Relaxed structures from a DFT study of a free-standing (010) film of 6 cation layers cut from monoclinic (P21/c) HfO2; at -1.5% biaxial strain, bare

They can include metastable forms, forms that only their symmetry keeps from distorting, and reference structures, such as a clean host or a free molecule. Many lattices were held, and may come from another functional. Learned potentials proposed many of the starting structures, and made any amorphous part.

A bulk crystal (HfO2), relaxed in r2SCAN+rVV10 with the lattice of the film's plane held:
{"group": "P2_1/c", "cell": {"a": 5.01, "b": 5.239, "c": 5.17, "beta": 99.3}, "sites": [["Hf", "4e", 0.278, 0.5418, 0.7088], ["O", "4e", 0.0814, 0.6436, 0.3233], ["O", "4e", 0.4437, 0.2394, 0.4843]]}

A film (12 Hf and 24 O atoms), relaxed in r2SCAN+rVV10:
36
Lattice="5.0105 0 0 0.8358 5.1022 0 0 0 28.9" pbc="T T F"
O 2.521 0.037 6.986
O 0.438 2.566 6.994
Hf 1.488 1.305 8.067
Hf 4.401 3.848 8.061
O 0.022 0.042 8.853
O 2.939 2.567 8.902
O 3.399 5.094 9.607
O 5.433 2.67 9.663
Hf 3.97 1.252 10.454
Hf 1.881 3.897 10.5
O 0.623 0.619 11.38
O 3.171 2.71 11.636
O 3.106 0.222 12.112
O 0.882 3.339 12.215
Hf 1.695 1.547 12.927
Hf 4.268 3.744 13.37
O 4.961 1.764 13.957
O 2.675 2.74 14.386
O 2.257 0.189 14.514
O 5.379 4.315 14.943
Hf 3.851 1.193 15.53
Hf 2.114 4.098 15.973
O 0.465 0.788 16.685
O 3.525 2.773 16.788
O 2.754 0.159 17.264
O 1.041 3.17 17.52
Hf 1.464 1.346 18.4
Hf 4.388 3.804 18.446
O 5.016 0.119 19.237
O 2.983 2.543 19.293
O 2.523 0.016 19.998
O 0.441 2.593 20.047
Hf 3.984 1.297 20.839
Hf 1.908 3.857 20.833
O 0.022 0.016 21.906
O 2.942 2.589 21.914
